Relaxed point defects in Ni7PdSi8 (P-1)

Each is one defect in a periodic cell, named by the atoms that it adds and removes. Nearby atoms may have rearranged, and its site needn't be the most stable one. Unless it was free, the lattice is the bulk crystal's, which may come from another functional.

One interstitial Ne atom (NeNi28Pd4Si32), relaxed in r2SCAN with the lattice free:
65
Lattice="-4.1779 3.8802 6.8045 8.4086 -7.7282 -0.0095 2.8813 11.4849 6.8349" pbc="T T T"
Si 4.361 -2.786 0.806
Ni 1.324 -1.146 0.818
Ni 5.515 -5.017 0.867
Si 0.271 0.942 0.872
Si 7.079 -4.28 2.538
Ni 5.031 -1.187 2.541
Si 2.845 -0.346 2.531
Ni 0.925 2.618 2.501
Ni 2.871 -2.624 2.559
Ni 9.007 -1.143 4.1
Si 0.506 4.21 4.123
Ni 5.516 -4.959 4.204
Si 4.466 -2.857 4.205
Ni 6.77 -2.659 4.223
Ni 1.33 -1.129 4.218
Si 4.748 0.403 4.24
Si 0.298 1.038 4.239
Ni 2.563 1.233 4.235
Ni 4.851 2.657 4.24
Si 3.856 4.75 4.229
Si 8.002 1.087 4.478
Ni 1.983 4.954 5.55
Si 3.21 2.9 5.84
Pd 4.546 6.523 5.784
Si 2.094 7.221 5.832
Si 7.55 -1.059 5.917
Si 2.797 -0.417 5.862
Ni -1.298 1.27 5.89
Ni 0.885 2.679 5.888
Si -1.325 3.524 5.943
Pd 5.17 -1.219 5.982
Ni 6.376 1.205 5.977
Ni 8.683 2.644 5.998
Si 6.383 3.489 5.964
Ne 3.246 5.192 7.407
Pd 2.557 1.258 7.573
Si 0.602 4.245 7.613
Si 4.946 0.439 7.721
Ni 4.893 2.683 7.651
Si 8.466 4.178 7.694
Ni 6.283 4.998 7.707
Ni -1.607 5.081 7.655
Ni 0.63 6.503 7.668
Si 4.313 8.044 7.686
Si -0.45 8.685 7.676
Pd 1.922 8.861 7.656
Si 4.637 4.426 9.129
Si -0.953 6.675 9.348
Si 6.806 6.726 9.343
Si 3.074 2.754 9.377
Si 6.692 3.327 9.37
Si 2.256 7.23 9.426
Ni -1.966 8.83 9.415
Ni 0.374 10.308 9.418
Si 2.64 10.545 9.399
Ni 1.586 12.678 9.375
Ni 4.545 6.593 9.476
Ni 2.199 4.973 9.632
Ni 6.13 5.041 11.002
Ni 1.972 8.881 11.021
Si -0.001 12.027 10.986
Si 4.175 8.097 11.127
Si 6.815 6.691 12.721
Ni 5.76 8.802 12.776
Si 2.701 10.49 12.778
